Relaxed surfaces of GeNi6O8 (Fm-3m)

Miller indices refer to the conventional cell with roughly a = 8.3 Å. A slab's termination, or an adsorbate's site, needn't be the most stable one. Unless it was free, the lattice is the bulk crystal's, which may come from another functional.

A (100) slab (3 Ge, 18 Ni and 24 O atoms), relaxed in r2SCAN+U with the first 15 atoms held:
45
Lattice="5.8992 0 0 0 5.9046 0 0 0 24.6032" pbc="T T F"
O 2.954 2.952 11.163
O 2.95 0 11.351
Ni 1.477 1.476 11.352
Ni 4.427 1.476 11.352
O 0.005 2.952 11.354
Ni 1.477 4.428 11.352
Ni 4.427 4.428 11.352
O 0.001 0 11.542
Ge 0 0 13.439
Ni 2.95 0 13.439
O 1.342 1.342 13.44
O 4.558 1.342 13.438
Ni 0 2.952 13.439
O 1.342 4.563 13.44
O 4.558 4.563 13.438
O 0.009 0 6.931
O 2.96 0 7.219
Ni 1.424 1.417 7.234
Ni 4.496 1.418 7.236
O 0.01 2.952 7.218
Ni 1.424 4.488 7.234
Ni 4.496 4.486 7.236
O 2.958 2.952 7.331
Ge 2.955 2.952 9.246
Ni 2.954 0 9.266
O 1.614 1.612 9.27
O 4.295 1.611 9.271
Ni 0.005 2.952 9.268
O 1.614 4.292 9.27
O 4.295 4.293 9.271
O 5.897 0 15.342
O 2.948 0 15.535
Ni 1.468 1.472 15.526
Ni 4.426 1.472 15.525
O 5.897 2.952 15.534
Ni 1.468 4.432 15.526
Ni 4.426 4.433 15.525
O 2.947 2.952 15.604
Ge 2.945 2.952 17.457
Ni 2.942 0 17.613
O 1.638 1.646 17.617
O 4.25 1.645 17.617
Ni 5.893 2.952 17.613
O 1.638 4.259 17.617
O 4.25 4.26 17.617

A (211) slab (6 Ge, 36 Ni and 48 O atoms), relaxed in r2SCAN+U:
90
Lattice="5.9046 0 0 0 14.461 0 0 0 24.1946" pbc="T T F"
O 1.429 8.596 7.09
O 4.522 8.669 7.133
Ni 4.495 5.09 7.202
Ni 4.118 12.382 7.515
O 3.03 13.865 7.603
Ge 0.055 9.47 7.842
Ni 2.936 9.626 7.822
O 5.786 13.331 7.949
O 2.995 5.933 7.988
O 5.881 6.011 7.959
Ni 2.837 2.407 8.121
Ni 1.476 7.188 8.527
O 4.557 10.819 8.51
O 4.25 3.673 8.605
O 1.292 10.694 8.561
Ni 4.452 7.276 8.675
Ni 1.478 14.275 8.655
Ni 4.457 0.058 8.78
O 1.6 3.647 8.839
O 5.895 8.534 9.447
Ni 0.027 4.816 9.528
Ge 2.913 4.844 9.515
Ni 0.067 12.029 9.471
O 2.972 1.226 9.605
O 2.956 8.446 9.55
O 0.046 1.105 9.719
O 1.608 5.908 10.3
O 4.293 5.863 10.312
Ni 1.478 9.635 10.349
Ni 4.467 2.414 10.446
Ni 4.424 9.67 10.353
Ni 1.487 2.408 10.484
O 1.38 13.376 10.487
O 4.569 13.391 10.512
O 2.992 3.72 11.074
Ni 2.955 7.233 11.195
O 0.008 10.857 11.218
O 0.003 3.618 11.257
Ge 0.024 14.453 11.276
Ni 2.969 14.456 11.308
O 2.972 10.751 11.383
O 4.586 1.105 12.038
O 1.357 1.087 12.062
Ni 1.484 4.821 12.103
Ni 4.437 4.818 12.092
O 4.309 8.552 12.133
Ni 1.495 12.043 12.095
Ni 4.448 12.057 12.099
O 1.634 8.534 12.157
O 0.019 13.349 12.812
O 2.955 6.021 12.938
Ni 0.017 9.644 12.886
Ge 2.977 9.647 12.919
Ni 0.003 2.406 13
O 2.961 13.243 12.977
O 0.04 5.919 13.121
Ni 1.515 7.225 13.749
Ni 4.439 7.231 13.71
O 1.617 10.709 13.682
O 4.332 10.724 13.708
Ni 4.43 0.005 13.846
Ni 1.471 14.43 13.842
O 4.56 3.732 13.895
O 1.341 3.776 13.883
O 2.998 8.535 14.476
O 0.004 1.193 14.644
O 0.02 8.413 14.59
O 2.942 1.105 14.747
Ni 2.98 4.823 14.666
Ge 5.865 4.795 14.679
Ni 3.02 12.071 14.723
O 4.552 5.993 15.355
Ni 1.504 9.581 15.415
Ni 1.5 2.363 15.52
Ni 4.431 9.825 15.54
O 1.297 5.967 15.59
O 4.244 13.406 15.634
Ni 4.428 2.451 15.667
O 1.605 13.281 15.685
Ni 5.789 7.233 16.074
O 2.929 3.628 16.235
O 0.043 3.706 16.206
O 2.834 10.769 16.246
Ni 5.888 0.013 16.372
Ge 3.007 0.169 16.353
O 0.077 10.235 16.592
Ni 1.166 11.718 16.679
Ni 1.543 4.549 16.993
O 1.57 0.97 17.062
O 4.381 1.043 17.105

A (210) slab (6 Ge, 36 Ni and 48 O atoms), relaxed in r2SCAN+U with the first 32 atoms held:
90
Lattice="8.3465 0 0 4.1694 9.3351 0 0 0 24.4938" pbc="T T F"
O 8.347 3.905 10.041
O 4.176 1.02 10.721
Ni 2.089 0.935 10.89
Ni 6.262 0.935 10.89
O 6.449 5.602 10.889
Ge 8.347 5.602 10.89
O 10.244 5.602 10.891
O 8.347 0.849 11.059
O 8.346 7.299 11.739
O 2.085 2.8 11.821
Ni 4.173 2.801 11.823
O 6.261 2.802 11.825
Ni 8.347 2.801 11.823
Ni 6.258 7.469 11.823
Ni 10.431 7.469 11.823
O 4.17 7.638 11.907
O 8.346 4.753 12.587
Ge 0 0 12.756
O 1.897 0 12.757
O 6.449 0 12.755
Ni 2.085 4.668 12.756
Ni 6.258 4.668 12.756
O 4.17 4.582 12.925
O 8.346 1.697 13.605
Ni 2.085 1.867 13.689
Ni 6.258 1.867 13.689
Ni 4.169 6.534 13.689
O 6.255 6.533 13.687
Ni 8.343 6.534 13.689
O 10.431 6.535 13.69
O 4.17 2.036 13.772
O 4.169 8.486 14.453
O 8.296 3.15 6.958
O 5.896 7.559 7.088
O 10.803 7.568 7.085
O 4.263 2.806 7.341
Ni 1.784 2.877 7.333
Ni 6.419 2.904 7.307
Ge 4.176 7.67 7.415
Ni 8.322 4.699 8.114
Ni 6.3 9.286 8.105
Ni 10.42 9.298 8.111
O 4.188 0.108 8.213
O 2.107 4.628 8.17
Ni 4.174 4.603 8.189
O 6.234 4.66 8.191
O 4.184 9.299 8.154
O 2.281 1.817 8.949
Ge 4.189 1.833 8.921
Ni 10.423 6.506 8.947
O 4.167 6.551 8.874
O 6.097 1.813 8.989
Ni 6.262 6.517 8.962
O 8.347 6.455 9.173
O 4.172 3.513 9.901
Ni 2.097 3.731 9.981
Ni 6.253 3.73 9.983
Ni 4.175 8.418 10.02
O 6.251 8.392 9.955
Ni 8.35 8.412 9.969
O 10.444 8.384 9.952
O 2.28 3.736 14.592
Ge 4.169 3.728 14.61
O 6.061 3.729 14.592
Ni 6.241 8.408 14.587
Ni 10.435 8.411 14.591
O 8.342 8.358 14.688
O 4.168 5.429 15.482
O 2.101 0.949 15.583
O 6.252 0.925 15.625
Ni 4.171 0.952 15.6
Ni 8.369 0.993 15.628
Ni 6.248 5.613 15.627
Ni 10.434 5.624 15.638
O 8.345 5.827 15.768
O 4.171 2.866 16.328
Ni 1.987 2.844 16.413
Ni 6.354 2.836 16.417
O 6.474 7.457 16.418
Ge 8.321 7.611 16.366
O 10.165 7.484 16.46
O 8.346 2.774 16.572
Ni 8.325 4.525 17.286
O 2.11 4.569 17.348
Ni 4.161 4.592 17.329
O 6.225 4.561 17.344
Ni 6.086 9.144 17.297
Ni 10.773 9.099 17.285
O 0.062 0.101 17.438
O 8.23 9.124 17.356

A (311) slab (5 Ge, 30 Ni and 40 O atoms, net moment 1.3 μB), relaxed in r2SCAN+U with the first 27 atoms held:
75
Lattice="5.9046 0 0 -2.9523 9.7884 0 0 0 26.3869" pbc="T T F"
Ni 1.476 0.442 11.221
Ni 4.428 0.442 11.221
Ge 0 5.336 11.221
Ni 2.952 5.336 11.221
O -1.342 6.549 11.794
O 1.342 6.549 11.794
O 0 1.777 11.852
O 2.952 1.694 12.02
Ni 1.476 3.11 12.478
Ni 4.428 3.11 12.478
Ni 0 8.004 12.478
O 0 4.526 12.937
O 2.952 4.443 13.105
O -1.342 9.459 13.163
O 1.342 9.459 13.163
Ni 0 0.884 13.736
Ge 2.952 0.884 13.736
Ni -1.476 5.778 13.736
Ni 1.476 5.778 13.736
O 1.611 2.097 14.309
O 4.294 2.097 14.309
O 0 7.113 14.367
O 2.952 7.03 14.535
Ni 2.952 3.552 14.994
Ni -1.476 8.446 14.994
Ni 1.476 8.446 14.994
O 2.952 0.074 15.452
O 0 1.106 7.092
Ni 1.521 2.285 7.605
Ni 4.384 2.285 7.605
Ni 2.952 7.342 7.642
O 2.952 3.656 7.808
O -1.603 8.588 8.144
O 1.603 8.588 8.144
O 0 3.598 8.172
Ge 0 0.075 8.604
Ni 2.952 0.018 8.673
Ni 1.501 4.772 8.73
Ni 4.403 4.772 8.73
O 2.952 6.173 9.178
O 1.384 1.209 9.312
O 4.521 1.209 9.312
O 0 6.121 9.47
Ni 0 2.655 10.003
Ni -1.47 7.594 9.975
Ni 1.47 7.594 9.975
O 2.952 8.996 10.38
O 1.357 4.13 10.648
O 4.548 4.13 10.648
O 0 8.884 10.576
O 2.952 9.775 15.595
O 1.612 5.006 15.663
O 4.293 5.006 15.663
Ge 2.952 6.214 16.237
Ni 1.466 1.319 16.252
Ni 4.439 1.319 16.252
Ni 0 6.217 16.262
O 2.952 2.656 16.842
O -1.61 7.425 16.81
O 1.61 7.425 16.81
O 0 2.642 16.961
Ni 1.461 3.985 17.554
Ni 4.444 3.985 17.554
Ni 2.952 8.863 17.695
O 2.952 5.342 17.945
O 1.325 0.598 18.177
O 4.579 0.598 18.177
O 0 5.471 18.151
Ni 2.952 1.693 18.711
Ge 0 1.866 18.657
Ni -1.541 6.607 18.71
Ni 1.541 6.607 18.71
O 1.442 2.833 19.25
O 4.463 2.833 19.25
O 2.952 7.703 19.292
